Relaxed surfaces of Nb4PTe4 (Pbam)

Miller indices refer to the conventional cell with roughly a = 10.9 Å, b = 18.9 Å, c = 4.9 Å. A slab's termination, or an adsorbate's site, needn't be the most stable one. Unless it was free, the lattice is the bulk crystal's, which may come from another functional.

A (210) slab (32 Nb, 8 P and 32 Te atoms), relaxed in RPBE with the first 55 atoms held:
72
Lattice="4.8596 0 0 0 39.5144 0 0 0 30.4801" pbc="T T F"
Te 0 32.112 11.014
Te 0 37.723 11.184
P 1.215 24.233 11.292
P 3.645 24.233 11.292
Nb 0 34.906 11.64
Nb 2.43 26.442 11.747
Te 0 28.102 12.085
Nb 2.43 33.298 12.262
Nb 2.43 36.492 12.348
Nb 0 22.354 12.541
Te 0 6.772 12.61
Te 2.43 3.776 13.202
Nb 0 25.469 13.187
Te 2.43 20.916 13.465
Nb 2.43 23.776 13.508
Te 2.43 30.893 13.81
Nb 0 32.602 13.834
P 1.215 34.857 13.902
P 3.645 34.857 13.902
Nb 0 37.112 13.97
Te 2.43 38.821 13.994
Nb 2.43 6.424 14.296
Te 2.43 9.284 14.339
Nb 0 4.731 14.617
Te 2.43 26.424 14.602
Te 2.43 16.704 15.154
Te 0 23.428 15.194
Nb 0 7.846 15.263
Nb 2.43 33.222 15.456
Nb 2.43 36.416 15.542
Te 0 2.098 15.719
Nb 2.43 3.758 16.057
Te 0 13.847 16.234
Nb 0 34.808 16.164
Te 0 19.458 16.404
P 1.215 5.967 16.512
P 3.645 5.967 16.512
Te 0 31.991 16.62
Te 0 37.602 16.79
Nb 0 16.64 16.86
Nb 2.43 8.176 16.967
Te 0 9.837 17.305
Nb 2.43 15.033 17.482
Nb 2.43 18.227 17.568
Nb 0 4.089 17.761
Te 2.43 34.745 17.87
Nb 0 7.204 18.407
Te 2.43 2.65 18.685
Nb 2.43 5.51 18.728
Te 2.43 12.628 19.03
Nb 0 14.337 19.054
P 1.215 16.592 19.122
P 3.645 16.592 19.122
Nb 0 18.847 19.19
Te 2.43 20.556 19.214
Te 0 25.029 7.378
Te 2.43 22.035 7.961
Nb 2.43 24.681 9.068
Te 2.43 27.55 9.099
Nb 0 22.988 9.395
Te 2.43 34.96 9.921
Nb 0 26.112 10.034
Te 0 20.339 10.494
Nb 2.43 22.018 10.827
Te 2.43 8.157 19.836
Te 0 5.161 20.422
Nb 2.43 14.958 20.687
Nb 2.43 18.147 20.771
Nb 0 16.537 21.39
Te 0 13.709 21.858
Te 0 19.337 22.018
Te 2.43 16.488 23.112

A (210) slab (32 Nb, 8 P and 32 Te atoms), relaxed in RPBE with the first 37 atoms held:
72
Lattice="4.8596 0 0 0 39.5144 0 0 0 30.4801" pbc="T T F"
Te 0 25.029 6.128
Te 2.43 22.035 6.711
Nb 2.43 24.681 7.818
Te 2.43 27.55 7.849
Nb 0 22.988 8.145
Te 2.43 34.96 8.671
Nb 0 26.112 8.784
Te 0 20.339 9.244
Nb 2.43 22.018 9.577
Te 0 32.112 9.764
Te 0 37.723 9.934
P 1.215 24.233 10.042
P 3.645 24.233 10.042
Nb 0 34.906 10.39
Nb 2.43 26.442 10.497
Te 0 28.102 10.835
Nb 2.43 33.298 11.012
Nb 2.43 36.492 11.098
Nb 0 22.354 11.291
Te 0 6.772 11.36
Nb 0 25.469 11.937
Te 2.43 3.776 11.952
Te 2.43 20.916 12.215
Nb 2.43 23.776 12.258
Te 2.43 30.893 12.56
Nb 0 32.602 12.584
P 1.215 34.857 12.652
P 3.645 34.857 12.652
Nb 0 37.112 12.72
Te 2.43 38.821 12.744
Nb 2.43 6.424 13.046
Te 2.43 9.284 13.089
Nb 0 4.731 13.367
Te 2.43 26.424 13.352
Te 2.43 16.704 13.904
Te 0 23.428 13.944
Nb 0 7.846 14.013
Nb 2.43 33.222 14.215
Nb 2.43 36.413 14.3
Te 0 2.099 14.48
Nb 2.43 3.755 14.818
Nb 0 34.798 14.918
Te 0 13.888 15.118
Te 0 19.507 15.134
P 1.214 5.967 15.269
P 3.645 5.967 15.269
Te 0 31.97 15.385
Te 0 37.595 15.547
Nb 2.43 8.179 15.727
Nb 0 16.702 15.661
Te 0 9.841 16.06
Nb 2.43 15.114 16.319
Nb 2.43 18.298 16.318
Nb 0 4.087 16.527
Te 2.43 34.752 16.641
Nb 0 7.205 17.165
Te 2.43 2.645 17.462
Nb 2.43 5.513 17.491
Te 2.43 12.753 17.943
Nb 0 14.452 17.931
P 1.215 16.711 17.929
P 3.645 16.711 17.929
Nb 0 18.971 17.936
Te 2.43 20.681 17.919
Te 2.43 8.162 18.594
Te 0 5.167 19.185
Nb 2.43 15.123 19.54
Nb 2.43 18.311 19.534
Nb 0 16.72 20.196
Te 0 13.904 20.747
Te 0 19.536 20.747
Te 2.43 16.72 21.922

A (210) slab with H added as an adsorbate (1 H, 64 Nb, 16 P and 64 Te atoms), relaxed in RPBE with the first 76 atoms held:
145
Lattice="9.7192 0 0 0 39.5144 0 0 0 30.4801" pbc="T T F"
Te 2.43 16.488 6.119
Te 7.289 16.488 6.119
Te 0 19.337 7.212
Te 4.86 19.337 7.212
Te 0 13.709 7.373
Te 4.86 13.709 7.373
Nb 0 16.537 7.84
Nb 4.86 16.537 7.84
Nb 2.43 14.958 8.543
Nb 7.289 14.958 8.543
Nb 2.43 18.147 8.459
Nb 7.289 18.147 8.459
Te 0 5.161 8.808
Te 4.86 5.161 8.808
Te 2.43 8.157 9.394
Te 7.289 8.157 9.394
Nb 0 18.847 10.04
Nb 4.86 18.847 10.04
Te 2.43 20.556 10.016
Te 7.289 20.556 10.016
P 1.215 16.592 10.108
P 3.645 16.592 10.108
P 6.074 16.592 10.108
P 8.505 16.592 10.108
Te 2.43 12.628 10.2
Te 7.289 12.628 10.2
Nb 0 14.337 10.176
Nb 4.86 14.337 10.176
Te 2.43 2.65 10.545
Te 7.289 2.65 10.545
Nb 2.43 5.51 10.502
Nb 7.289 5.51 10.502
Nb 0 7.204 10.823
Nb 4.86 7.204 10.823
Te 2.43 34.745 11.36
Te 7.289 34.745 11.36
Nb 0 4.089 11.469
Nb 4.86 4.089 11.469
Nb 2.43 15.033 11.748
Nb 7.289 15.033 11.748
Nb 2.43 18.227 11.662
Nb 7.289 18.227 11.662
Te 0 9.837 11.925
Te 4.86 9.837 11.925
Nb 2.43 8.176 12.263
Nb 7.289 8.176 12.263
Nb 0 16.64 12.37
Nb 4.86 16.64 12.37
Te 0 37.602 12.44
Te 4.86 37.602 12.44
Te 0 31.991 12.61
Te 4.86 31.991 12.61
P 1.215 5.967 12.718
P 3.645 5.967 12.718
P 6.074 5.967 12.718
P 8.505 5.967 12.718
Te 0 19.458 12.826
Te 4.86 19.458 12.826
Te 0 13.847 12.996
Te 4.86 13.847 12.996
Nb 0 34.808 13.066
Nb 4.86 34.808 13.066
Nb 2.43 3.758 13.173
Nb 7.289 3.758 13.173
Te 0 2.098 13.511
Te 4.86 2.098 13.511
Nb 2.43 36.416 13.688
Nb 7.289 36.416 13.688
Nb 2.43 33.222 13.774
Nb 7.289 33.222 13.774
Nb 0 7.846 13.967
Nb 4.86 7.846 13.967
Te 0 23.428 14.036
Te 4.86 23.428 14.036
Te 2.43 16.704 14.076
Te 7.289 16.704 14.076
Nb 0 4.728 14.617
Nb 4.86 4.728 14.617
Te 2.43 26.393 14.786
Te 7.289 26.393 14.786
Nb 2.43 6.424 14.942
Nb 7.289 6.424 14.942
Te 2.43 9.286 14.905
Te 7.289 9.286 14.905
H 0 39.052 15.245
P 1.206 34.883 15.332
P 3.645 34.852 15.342
P 6.074 34.852 15.342
P 8.514 34.883 15.332
Nb 4.86 37.085 15.287
Nb 0 37.26 15.277
Te 2.553 38.811 15.258
Te 7.167 38.811 15.258
Te 2.422 30.89 15.42
Te 7.297 30.89 15.42
Nb 0 32.593 15.398
Nb 4.86 32.586 15.398
Te 2.43 20.842 15.704
Te 7.289 20.842 15.704
Nb 2.43 23.697 15.766
Nb 7.289 23.697 15.766
Te 2.429 3.779 16.04
Te 7.29 3.779 16.04
Nb 0 25.374 16.162
Nb 4.86 25.374 16.162
Te 0 6.77 16.625
Te 4.86 6.771 16.626
Nb 0 22.232 16.672
Nb 4.86 22.232 16.672
Nb 2.434 36.489 16.91
Nb 7.285 36.489 16.91
Nb 2.422 33.291 16.974
Nb 7.297 33.291 16.974
Te 0 27.959 17.385
Te 4.86 27.959 17.385
Nb 2.43 26.29 17.649
Nb 7.289 26.29 17.649
Nb 0 34.917 17.592
Nb 4.86 34.897 17.622
P 1.215 24.057 18.009
P 3.645 24.057 18.009
P 6.074 24.057 18.009
P 8.504 24.057 18.009
Te 4.86 37.699 18.113
Te 0 37.751 18.078
Te 0 32.115 18.225
Te 4.86 32.099 18.218
Nb 2.43 21.826 18.379
Nb 7.289 21.826 18.379
Te 0 20.14 18.636
Te 4.86 20.14 18.636
Nb 0 25.885 19.346
Nb 4.86 25.885 19.346
Te 2.428 34.937 19.319
Te 7.291 34.937 19.319
Nb 0 22.733 19.852
Nb 4.86 22.733 19.852
Nb 2.43 24.413 20.251
Nb 7.289 24.413 20.251
Te 2.43 27.278 20.34
Te 7.289 27.278 20.34
Te 2.43 21.723 21.241
Te 7.289 21.723 21.241
Te 0 24.687 21.949
Te 4.86 24.687 21.949

A (210) slab with H added as an adsorbate (1 H, 64 Nb, 16 P and 64 Te atoms), relaxed in RPBE with the first 76 atoms held:
145
Lattice="9.7192 0 0 0 39.5144 0 0 0 30.4801" pbc="T T F"
Te 2.43 16.488 6.119
Te 7.289 16.488 6.119
Te 0 19.337 7.212
Te 4.86 19.337 7.212
Te 0 13.709 7.373
Te 4.86 13.709 7.373
Nb 0 16.537 7.84
Nb 4.86 16.537 7.84
Nb 2.43 14.958 8.543
Nb 7.289 14.958 8.543
Nb 2.43 18.147 8.459
Nb 7.289 18.147 8.459
Te 0 5.161 8.808
Te 4.86 5.161 8.808
Te 2.43 8.157 9.394
Te 7.289 8.157 9.394
Nb 0 18.847 10.04
Nb 4.86 18.847 10.04
Te 2.43 20.556 10.016
Te 7.289 20.556 10.016
P 1.215 16.592 10.108
P 3.645 16.592 10.108
P 6.074 16.592 10.108
P 8.505 16.592 10.108
Te 2.43 12.628 10.2
Te 7.289 12.628 10.2
Nb 0 14.337 10.176
Nb 4.86 14.337 10.176
Te 2.43 2.65 10.545
Te 7.289 2.65 10.545
Nb 2.43 5.51 10.502
Nb 7.289 5.51 10.502
Nb 0 7.204 10.823
Nb 4.86 7.204 10.823
Te 2.43 34.745 11.36
Te 7.289 34.745 11.36
Nb 0 4.089 11.469
Nb 4.86 4.089 11.469
Nb 2.43 15.033 11.748
Nb 7.289 15.033 11.748
Nb 2.43 18.227 11.662
Nb 7.289 18.227 11.662
Te 0 9.837 11.925
Te 4.86 9.837 11.925
Nb 2.43 8.176 12.263
Nb 7.289 8.176 12.263
Nb 0 16.64 12.37
Nb 4.86 16.64 12.37
Te 0 37.602 12.44
Te 4.86 37.602 12.44
Te 0 31.991 12.61
Te 4.86 31.991 12.61
P 1.215 5.967 12.718
P 3.645 5.967 12.718
P 6.074 5.967 12.718
P 8.505 5.967 12.718
Te 0 19.458 12.826
Te 4.86 19.458 12.826
Te 0 13.847 12.996
Te 4.86 13.847 12.996
Nb 0 34.808 13.066
Nb 4.86 34.808 13.066
Nb 2.43 3.758 13.173
Nb 7.289 3.758 13.173
Te 0 2.098 13.511
Te 4.86 2.098 13.511
Nb 2.43 36.416 13.688
Nb 7.289 36.416 13.688
Nb 2.43 33.222 13.774
Nb 7.289 33.222 13.774
Nb 0 7.846 13.967
Nb 4.86 7.846 13.967
Te 0 23.428 14.036
Te 4.86 23.428 14.036
Te 2.43 16.704 14.076
Te 7.289 16.704 14.076
Nb 0 4.728 14.618
Nb 4.86 4.728 14.618
Te 2.43 26.403 14.766
Te 7.289 26.392 14.75
Nb 2.43 6.423 14.943
Nb 7.289 6.423 14.943
Te 2.43 9.287 14.905
Te 7.289 9.287 14.905
Te 2.43 38.817 15.245
Te 7.289 38.817 15.245
P 1.215 34.86 15.337
P 3.644 34.86 15.337
P 6.075 34.86 15.337
P 8.504 34.86 15.337
Nb 0 37.12 15.275
Nb 4.86 37.12 15.275
Te 2.43 30.896 15.433
Te 7.289 30.897 15.432
Nb 0 32.6 15.403
Nb 4.86 32.6 15.403
Te 2.43 20.848 15.727
Te 7.289 20.854 15.708
Nb 2.43 23.709 15.76
Nb 7.289 23.708 15.751
Te 2.43 3.775 16.04
Te 7.289 3.775 16.04
Nb 0.008 25.384 16.149
Nb 4.851 25.384 16.149
Te 0 6.771 16.627
Te 4.86 6.771 16.627
Nb 0.008 22.257 16.68
Nb 4.852 22.257 16.68
Nb 2.43 36.495 16.903
Nb 7.289 36.495 16.903
Nb 2.43 33.302 16.985
Nb 7.289 33.302 16.985
Te 0 27.983 17.34
Te 4.859 27.983 17.34
Nb 2.43 26.305 17.637
Nb 7.289 26.326 17.612
Nb 0 34.918 17.606
Nb 4.86 34.918 17.606
P 1.225 24.091 18.038
P 3.635 24.091 18.038
P 6.076 24.085 17.997
P 8.503 24.085 17.997
Te 0 37.744 18.074
Te 4.86 37.744 18.074
Te 0 32.12 18.228
Te 4.86 32.12 18.228
Nb 7.289 21.841 18.378
Nb 2.43 21.87 18.396
Te 0 20.172 18.65
Te 4.859 20.172 18.65
Nb 4.865 25.931 19.325
Nb 9.714 25.931 19.325
Te 2.43 34.961 19.324
Te 7.289 34.961 19.324
Nb 4.864 22.769 19.86
Nb 9.715 22.769 19.86
Nb 7.289 24.456 20.209
Te 2.43 27.331 20.329
Te 7.289 27.346 20.272
Nb 2.43 24.489 20.41
Te 7.289 21.747 21.222
Te 2.43 21.78 21.27
Te 4.991 24.744 21.932
Te 9.588 24.744 21.932
H 2.43 24.77 22.177

A (210) slab with N added as an adsorbate (1 N, 64 Nb, 16 P and 64 Te atoms), relaxed in RPBE with the first 76 atoms held:
145
Lattice="9.7192 0 0 0 39.5144 0 0 0 30.4801" pbc="T T F"
Te 2.43 16.488 6.119
Te 7.289 16.488 6.119
Te 0 19.337 7.212
Te 4.86 19.337 7.212
Te 0 13.709 7.373
Te 4.86 13.709 7.373
Nb 0 16.537 7.84
Nb 4.86 16.537 7.84
Nb 2.43 14.958 8.543
Nb 7.289 14.958 8.543
Nb 2.43 18.147 8.459
Nb 7.289 18.147 8.459
Te 0 5.161 8.808
Te 4.86 5.161 8.808
Te 2.43 8.157 9.394
Te 7.289 8.157 9.394
Nb 0 18.847 10.04
Nb 4.86 18.847 10.04
Te 2.43 20.556 10.016
Te 7.289 20.556 10.016
P 1.215 16.592 10.108
P 3.645 16.592 10.108
P 6.074 16.592 10.108
P 8.505 16.592 10.108
Te 2.43 12.628 10.2
Te 7.289 12.628 10.2
Nb 0 14.337 10.176
Nb 4.86 14.337 10.176
Te 2.43 2.65 10.545
Te 7.289 2.65 10.545
Nb 2.43 5.51 10.502
Nb 7.289 5.51 10.502
Nb 0 7.204 10.823
Nb 4.86 7.204 10.823
Te 2.43 34.745 11.36
Te 7.289 34.745 11.36
Nb 0 4.089 11.469
Nb 4.86 4.089 11.469
Nb 2.43 15.033 11.748
Nb 7.289 15.033 11.748
Nb 2.43 18.227 11.662
Nb 7.289 18.227 11.662
Te 0 9.837 11.925
Te 4.86 9.837 11.925
Nb 2.43 8.176 12.263
Nb 7.289 8.176 12.263
Nb 0 16.64 12.37
Nb 4.86 16.64 12.37
Te 0 37.602 12.44
Te 4.86 37.602 12.44
Te 0 31.991 12.61
Te 4.86 31.991 12.61
P 1.215 5.967 12.718
P 3.645 5.967 12.718
P 6.074 5.967 12.718
P 8.505 5.967 12.718
Te 0 19.458 12.826
Te 4.86 19.458 12.826
Te 0 13.847 12.996
Te 4.86 13.847 12.996
Nb 0 34.808 13.066
Nb 4.86 34.808 13.066
Nb 2.43 3.758 13.173
Nb 7.289 3.758 13.173
Te 0 2.098 13.511
Te 4.86 2.098 13.511
Nb 2.43 36.416 13.688
Nb 7.289 36.416 13.688
Nb 2.43 33.222 13.774
Nb 7.289 33.222 13.774
Nb 0 7.846 13.967
Nb 4.86 7.846 13.967
Te 0 23.428 14.036
Te 4.86 23.428 14.036
Te 2.43 16.704 14.076
Te 7.289 16.704 14.076
Nb 0 4.728 14.618
Nb 4.859 4.728 14.618
Te 2.43 26.397 14.774
Te 7.29 26.396 14.775
Nb 2.43 6.424 14.943
Nb 7.289 6.423 14.943
Te 2.43 9.287 14.905
Te 7.289 9.287 14.905
Te 2.486 38.849 15.174
P 6.067 34.848 15.33
P 1.203 34.86 15.331
P 3.652 34.872 15.326
Nb 0.035 37.101 15.329
Nb 4.891 37.135 15.26
Te 7.356 38.804 15.342
Nb 4.846 32.602 15.402
Nb 9.705 32.631 15.401
P 8.483 34.875 15.372
Te 2.41 30.931 15.475
Te 7.28 30.902 15.454
Te 2.43 20.847 15.713
Te 7.29 20.847 15.713
Nb 2.43 23.704 15.764
Nb 7.29 23.704 15.764
Te 2.43 3.776 16.041
Te 7.289 3.776 16.04
Nb 0 25.384 16.156
Nb 4.86 25.383 16.155
Te 0 6.772 16.627
Te 4.86 6.772 16.627
Nb 0 22.241 16.676
Nb 4.86 22.241 16.676
Nb 2.448 36.544 16.885
Nb 7.248 33.297 17.004
Nb 2.396 33.371 17.002
Nb 7.202 36.476 16.96
N 0.602 37.328 17.339
Te 0 27.975 17.368
Te 4.86 27.972 17.368
Nb 2.43 26.303 17.639
Nb 7.29 26.303 17.639
Nb 4.815 34.923 17.596
Nb 9.683 35.125 17.634
P 1.215 24.071 18.006
P 3.645 24.071 18.006
P 6.075 24.071 18.006
P 8.505 24.071 18.006
Te 4.816 37.769 18.065
Te 4.813 32.117 18.216
Te 9.713 32.267 18.261
Nb 2.43 21.841 18.384
Nb 7.29 21.841 18.384
Te 0 20.155 18.648
Te 4.86 20.155 18.648
Te 9.007 37.58 18.946
Nb 0 25.905 19.336
Nb 4.86 25.904 19.336
Te 7.117 34.818 19.392
Te 2.432 35.054 19.351
Nb 0 22.754 19.855
Nb 4.86 22.754 19.855
Nb 2.43 24.436 20.248
Nb 7.29 24.436 20.248
Te 2.43 27.302 20.327
Te 7.29 27.303 20.327
Te 2.43 21.749 21.248
Te 7.29 21.749 21.248
Te 0 24.717 21.945
Te 4.86 24.716 21.945

A (210) slab with N added as an adsorbate (1 N, 64 Nb, 16 P and 64 Te atoms), relaxed in RPBE with the first 74 atoms held:
145
Lattice="9.7192 0 0 0 39.5144 0 0 0 30.4801" pbc="T T F"
Te 0 25.029 6.128
Te 4.86 25.029 6.128
Te 2.43 22.035 6.711
Te 7.289 22.035 6.711
Nb 2.43 24.681 7.818
Nb 7.289 24.681 7.818
Te 2.43 27.55 7.849
Te 7.289 27.55 7.849
Nb 0 22.988 8.145
Nb 4.86 22.988 8.145
Te 2.43 34.96 8.671
Te 7.289 34.96 8.671
Nb 0 26.112 8.784
Nb 4.86 26.112 8.784
Te 0 20.339 9.244
Te 4.86 20.339 9.244
Nb 2.43 22.018 9.577
Nb 7.289 22.018 9.577
Te 0 32.112 9.764
Te 4.86 32.112 9.764
Te 0 37.723 9.934
Te 4.86 37.723 9.934
P 1.215 24.233 10.042
P 3.645 24.233 10.042
P 6.074 24.233 10.042
P 8.505 24.233 10.042
Nb 0 34.906 10.39
Nb 4.86 34.906 10.39
Nb 2.43 26.442 10.497
Nb 7.289 26.442 10.497
Te 0 28.102 10.835
Te 4.86 28.102 10.835
Nb 2.43 33.298 11.012
Nb 7.289 33.298 11.012
Nb 2.43 36.492 11.098
Nb 7.289 36.492 11.098
Nb 0 22.354 11.291
Nb 4.86 22.354 11.291
Te 0 6.772 11.36
Te 4.86 6.772 11.36
Nb 0 25.469 11.937
Nb 4.86 25.469 11.937
Te 2.43 3.776 11.952
Te 7.289 3.776 11.952
Te 2.43 20.916 12.215
Te 7.289 20.916 12.215
Nb 2.43 23.776 12.258
Nb 7.289 23.776 12.258
Te 2.43 30.893 12.56
Te 7.289 30.893 12.56
Nb 0 32.602 12.584
Nb 4.86 32.602 12.584
P 1.215 34.857 12.652
P 3.645 34.857 12.652
P 6.074 34.857 12.652
P 8.505 34.857 12.652
Nb 0 37.112 12.72
Nb 4.86 37.112 12.72
Te 2.43 38.821 12.744
Te 7.289 38.821 12.744
Nb 2.43 6.424 13.046
Nb 7.289 6.424 13.046
Te 2.43 9.284 13.089
Te 7.289 9.284 13.089
Nb 0 4.731 13.367
Nb 4.86 4.731 13.367
Te 2.43 26.424 13.352
Te 7.289 26.424 13.352
Te 2.43 16.704 13.904
Te 7.289 16.704 13.904
Te 0 23.428 13.944
Te 4.86 23.428 13.944
Nb 0 7.846 14.013
Nb 4.86 7.846 14.013
Nb 2.43 33.219 14.216
Nb 7.289 33.219 14.216
Nb 2.43 36.416 14.301
Nb 7.289 36.416 14.301
Te 0 2.1 14.479
Te 4.86 2.1 14.479
Nb 2.43 3.753 14.817
Nb 7.289 3.753 14.817
Te 4.966 19.399 14.93
Nb 0 34.797 14.921
Nb 4.86 34.797 14.921
Te 4.854 13.868 15.097
Te 9.697 13.905 15.097
Te 9.695 19.543 15.107
P 1.214 5.966 15.271
P 3.645 5.966 15.271
P 6.074 5.966 15.271
P 8.505 5.966 15.271
Te 0 31.972 15.384
Te 4.86 31.972 15.384
Te 0 37.593 15.546
Te 4.86 37.593 15.546
Nb 4.867 16.676 15.601
Nb 2.43 8.181 15.727
Nb 7.289 8.181 15.727
Nb 0.007 16.729 15.653
Te 0 9.84 16.059
Te 4.859 9.838 16.061
Nb 2.412 15.099 16.306
Nb 7.276 15.09 16.3
Nb 7.304 18.279 16.291
Nb 2.436 18.438 16.368
Nb 0 4.084 16.528
Nb 4.86 4.083 16.528
Te 2.43 34.752 16.638
Te 7.289 34.752 16.638
Te 3.096 21.155 17.111
Nb 0 7.207 17.168
Nb 4.859 7.206 17.168
Te 2.43 2.645 17.461
Te 7.289 2.645 17.461
Nb 2.43 5.511 17.495
Nb 7.289 5.511 17.495
Nb 4.912 18.992 17.816
Te 2.405 12.731 17.918
Te 7.266 12.73 17.936
Nb 9.696 14.427 17.914
Nb 4.829 14.45 17.912
P 1.192 16.688 17.892
P 3.635 16.736 17.86
P 6.057 16.691 17.887
P 8.469 16.692 17.918
Nb 9.673 18.977 17.918
Te 7.307 20.686 17.879
N 1.8 19.861 18.095
Te 2.43 8.16 18.592
Te 7.289 8.16 18.592
Te 0 5.166 19.182
Te 4.86 5.166 19.183
Nb 2.365 18.337 19.419
Nb 2.407 15.122 19.495
Nb 7.255 15.107 19.519
Nb 7.231 18.319 19.506
Nb 4.829 16.75 20.141
Nb 9.688 16.714 20.179
Te 4.759 19.619 20.588
Te 4.825 13.934 20.73
Te 9.697 13.907 20.735
Te 9.634 19.506 20.761
Te 7.238 16.733 21.882
Te 2.42 16.757 21.856

A (210) slab (64 Nb, 16 P and 64 Te atoms), relaxed in RPBE with the first 76 atoms held:
144
Lattice="9.7192 0 0 0 39.5144 0 0 0 30.4801" pbc="T T F"
Te 2.43 16.488 6.119
Te 7.289 16.488 6.119
Te 0 19.337 7.212
Te 4.86 19.337 7.212
Te 0 13.709 7.373
Te 4.86 13.709 7.373
Nb 0 16.537 7.84
Nb 4.86 16.537 7.84
Nb 2.43 14.958 8.543
Nb 7.289 14.958 8.543
Nb 2.43 18.147 8.459
Nb 7.289 18.147 8.459
Te 0 5.161 8.808
Te 4.86 5.161 8.808
Te 2.43 8.157 9.394
Te 7.289 8.157 9.394
Nb 0 18.847 10.04
Nb 4.86 18.847 10.04
Te 2.43 20.556 10.016
Te 7.289 20.556 10.016
P 1.215 16.592 10.108
P 3.645 16.592 10.108
P 6.074 16.592 10.108
P 8.505 16.592 10.108
Te 2.43 12.628 10.2
Te 7.289 12.628 10.2
Nb 0 14.337 10.176
Nb 4.86 14.337 10.176
Te 2.43 2.65 10.545
Te 7.289 2.65 10.545
Nb 2.43 5.51 10.502
Nb 7.289 5.51 10.502
Nb 0 7.204 10.823
Nb 4.86 7.204 10.823
Te 2.43 34.745 11.36
Te 7.289 34.745 11.36
Nb 0 4.089 11.469
Nb 4.86 4.089 11.469
Nb 2.43 15.033 11.748
Nb 7.289 15.033 11.748
Nb 2.43 18.227 11.662
Nb 7.289 18.227 11.662
Te 0 9.837 11.925
Te 4.86 9.837 11.925
Nb 2.43 8.176 12.263
Nb 7.289 8.176 12.263
Nb 0 16.64 12.37
Nb 4.86 16.64 12.37
Te 0 37.602 12.44
Te 4.86 37.602 12.44
Te 0 31.991 12.61
Te 4.86 31.991 12.61
P 1.215 5.967 12.718
P 3.645 5.967 12.718
P 6.074 5.967 12.718
P 8.505 5.967 12.718
Te 0 19.458 12.826
Te 4.86 19.458 12.826
Te 0 13.847 12.996
Te 4.86 13.847 12.996
Nb 0 34.808 13.066
Nb 4.86 34.808 13.066
Nb 2.43 3.758 13.173
Nb 7.289 3.758 13.173
Te 0 2.098 13.511
Te 4.86 2.098 13.511
Nb 2.43 36.416 13.688
Nb 7.289 36.416 13.688
Nb 2.43 33.222 13.774
Nb 7.289 33.222 13.774
Nb 0 7.846 13.967
Nb 4.86 7.846 13.967
Te 0 23.428 14.036
Te 4.86 23.428 14.036
Te 2.43 16.704 14.076
Te 7.289 16.704 14.076
Nb 0 4.728 14.618
Nb 4.86 4.728 14.618
Te 2.429 26.394 14.772
Te 7.289 26.394 14.772
Nb 2.43 6.423 14.943
Nb 7.289 6.423 14.943
Te 2.43 9.287 14.905
Te 7.289 9.287 14.905
Te 7.289 38.815 15.247
P 1.216 34.859 15.339
P 3.643 34.858 15.337
P 6.074 34.859 15.337
P 8.504 34.858 15.337
Nb 4.859 37.118 15.276
Nb 9.718 37.116 15.279
Te 2.428 38.814 15.25
Te 2.429 30.893 15.429
Te 7.289 30.894 15.429
Nb 0 32.597 15.4
Nb 4.859 32.597 15.402
Te 2.429 20.845 15.716
Te 7.289 20.845 15.716
Nb 2.429 23.702 15.764
Nb 7.289 23.702 15.764
Te 2.43 3.776 16.041
Te 7.289 3.776 16.041
Nb 0 25.382 16.154
Nb 4.859 25.382 16.154
Te 0 6.771 16.627
Te 4.86 6.771 16.627
Nb 0 22.241 16.678
Nb 4.859 22.241 16.678
Nb 2.431 36.492 16.905
Nb 7.29 36.491 16.904
Nb 2.43 33.297 16.984
Nb 7.289 33.298 16.985
Te -0.001 27.973 17.364
Te 4.859 27.973 17.364
Nb 2.429 26.303 17.637
Nb 7.289 26.303 17.637
Nb -0.001 34.912 17.609
Nb 4.86 34.913 17.606
P 1.214 24.071 18.007
P 3.644 24.071 18.007
P 6.074 24.071 18.007
P 8.504 24.071 18.007
Te 4.86 37.739 18.076
Te 9.711 37.731 18.085
Te 0 32.112 18.224
Te 4.859 32.114 18.226
Nb 2.429 21.842 18.386
Nb 7.289 21.842 18.386
Te -0.001 20.156 18.651
Te 4.859 20.156 18.651
Nb -0.001 25.906 19.335
Nb 4.859 25.906 19.335
Te 2.43 34.957 19.324
Te 7.289 34.956 19.325
Nb -0.001 22.756 19.855
Nb 4.859 22.756 19.855
Nb 2.429 24.438 20.247
Nb 7.289 24.438 20.247
Te 2.429 27.304 20.323
Te 7.289 27.304 20.323
Te 2.429 21.752 21.25
Te 7.289 21.752 21.25
Te -0.001 24.72 21.944
Te 4.859 24.72 21.944
